Relaxed structures: F-43m BP(110) on F-43m InAs(110)

2 cells of BP(110) on 1 of InAs(110), with [001] along [1-10]; the film is strained by −4.9% and −4.9% in the plane and +1.9% along its normal. The learned potential PET-MAD placed the film on the substrate, for up to three pairs of terminations. DFT then relaxed up to 6 Å on each side of the interface, with the rest of the substrate held and the rest of the film rigid, and the same atoms of each slab alone.

The interface (11 As, 28 B, 11 In and 28 P atoms), relaxed in r2SCAN+rVV10:
78
Lattice="4.3047 0 0 0 6.0877 0 0 0 60.48" pbc="T T F"
As 2.158 1.722 7.798
In 0.003 0.433 8.53
In 2.162 3.034 10.109
As 0.009 4.554 10.232
As 2.156 1.553 12.325
In 0.003 0.021 12.384
In 2.152 3.044 14.501
As 0 4.566 14.501
In 0 0 16.653
As 2.152 1.522 16.653
In 2.152 3.044 18.806
As 0 4.566 18.806
In 0 0 20.958
As 2.152 1.522 20.958
In 2.152 3.044 23.11
As 0 4.566 23.11
In 4.293 0.018 25.24
As 2.142 1.512 25.263
In 2.233 3.072 27.375
As 0.082 4.588 27.355
In 3.23 5.386 29.569
As 3.078 1.934 29.663
P 0.599 3.006 31.245
B 1.744 4.563 31.206
B 1.768 1.558 31.25
P 0.677 6.087 31.3
P 2.784 1.519 32.912
B 3.901 3.036 32.9
P 2.773 4.537 32.873
B 3.894 6.079 32.904
B 1.733 1.507 34.532
P 0.634 3.033 34.532
B 1.742 4.555 34.519
P 0.618 6.071 34.538
P 2.779 1.507 36.16
B 3.887 3.031 36.155
P 2.778 4.553 36.156
B 3.89 6.074 36.165
B 1.737 1.508 37.788
P 0.624 3.029 37.787
B 1.737 4.551 37.788
P 0.624 6.073 37.787
P 2.776 1.507 39.417
B 3.889 3.029 39.418
P 2.776 4.551 39.417
B 3.889 6.073 39.418
B 1.737 1.508 41.048
P 0.624 3.029 41.048
B 1.737 4.551 41.048
P 0.624 6.073 41.048
P 2.776 1.507 42.678
B 3.889 3.029 42.678
P 2.776 4.551 42.678
B 3.889 6.073 42.678
B 1.737 1.508 44.309
P 0.624 3.029 44.308
B 1.737 4.551 44.309
P 0.624 6.073 44.308
P 2.776 1.507 45.938
B 3.889 3.029 45.939
P 2.776 4.551 45.938
B 3.889 6.073 45.939
B 1.737 1.508 47.569
P 0.624 3.029 47.569
B 1.737 4.551 47.569
P 0.624 6.073 47.569
P 2.773 1.511 49.211
B 3.89 3.033 49.182
P 2.773 4.554 49.211
B 3.89 6.076 49.182
P 0.621 3.03 50.823
P 0.621 6.073 50.823
B 1.736 1.508 50.868
B 1.736 4.551 50.868
B 3.594 3.029 52.15
B 3.594 6.073 52.15
P 2.653 1.507 52.687
P 2.653 4.55 52.687

The strained slab of F-43m BP(110) alone (28 B and 28 P atoms), relaxed in r2SCAN+rVV10:
56
Lattice="4.3047 0 0 0 6.0877 0 0 0 35.84" pbc="T T F"
P 0.486 3.032 7.081
P 0.486 6.076 7.081
B 1.44 1.51 7.623
B 1.44 4.554 7.623
B 3.891 3.032 8.923
B 3.892 6.076 8.923
P 2.778 1.51 8.955
P 2.778 4.554 8.955
B 1.743 1.511 10.604
P 0.629 3.033 10.569
B 1.743 4.554 10.604
P 0.629 6.076 10.569
P 2.788 1.511 12.221
B 3.898 3.033 12.212
P 2.788 4.555 12.221
B 3.898 6.077 12.211
B 1.747 1.511 13.844
P 0.635 3.033 13.843
B 1.747 4.555 13.844
P 0.635 6.077 13.843
P 2.787 1.511 15.474
B 3.9 3.033 15.474
P 2.787 4.555 15.474
B 3.9 6.077 15.474
B 1.747 1.511 17.104
P 0.635 3.033 17.104
B 1.747 4.555 17.104
P 0.635 6.077 17.104
P 2.787 1.511 18.734
B 3.9 3.033 18.735
P 2.787 4.555 18.734
B 3.9 6.077 18.735
B 1.747 1.511 20.365
P 0.635 3.033 20.364
B 1.747 4.555 20.365
P 0.635 6.077 20.364
P 2.787 1.511 21.995
B 3.9 3.033 21.995
P 2.787 4.555 21.995
B 3.9 6.077 21.995
B 1.747 1.511 23.625
P 0.635 3.033 23.625
B 1.747 4.555 23.625
P 0.635 6.077 23.625
B 3.901 3.036 25.238
B 3.901 6.08 25.238
P 2.783 1.514 25.267
P 2.783 4.558 25.267
B 1.746 1.511 26.925
P 0.632 3.033 26.879
B 1.746 4.555 26.925
P 0.632 6.077 26.879
B 3.604 3.032 28.206
B 3.604 6.076 28.206
P 2.663 1.51 28.744
P 2.663 4.554 28.744
